Relaxed structures: P42/mnm RuO2(101) on P63/mmc Zn(0001)

1 cell of RuO2(101) on 4 of Zn(0001), with [010] along [1-100]; the film is strained by +1.8% and −3.5% in the plane and +0.6% along its normal. The learned potential PET-MAD placed the film on the substrate, for up to three pairs of terminations. DFT then relaxed up to 6 Å on each side of the interface, with the rest of the substrate held and the rest of the film rigid, and the same atoms of each slab alone.

The strained slab of P42/mnm RuO2(101) alone (20 O and 10 Ru atoms), relaxed in r2SCAN+rVV10:
30
Lattice="0 4.5514 0 -5.2555 0 0 0 0 25.6" pbc="T T F"
O -2.771 3.852 6.998
O -0.144 4.329 6.998
Ru -3.897 0.575 7.721
Ru -1.27 3.054 7.721
O -2.248 1.54 8.459
O -4.877 2.088 8.459
O -1.038 3.795 9.485
O -3.666 4.385 9.485
Ru -2.067 0.689 10.234
Ru -4.694 2.939 10.234
O -0.458 1.518 11.018
O -3.086 2.11 11.019
O -4.527 3.801 12.025
O -1.898 4.378 12.025
Ru -0.295 0.675 12.799
Ru -2.924 2.952 12.8
O -3.967 1.532 13.582
O -1.35 2.101 13.58
O -2.765 3.796 14.577
O -0.136 4.385 14.575
Ru -3.793 0.661 15.366
Ru -1.168 2.972 15.367
O -2.187 1.513 16.114
O -4.814 2.117 16.114
O -1.009 3.822 17.145
O -3.636 4.359 17.145
Ru -2.005 0.778 17.883
Ru -4.632 2.85 17.886
O -0.503 1.579 18.612
O -3.128 2.059 18.615
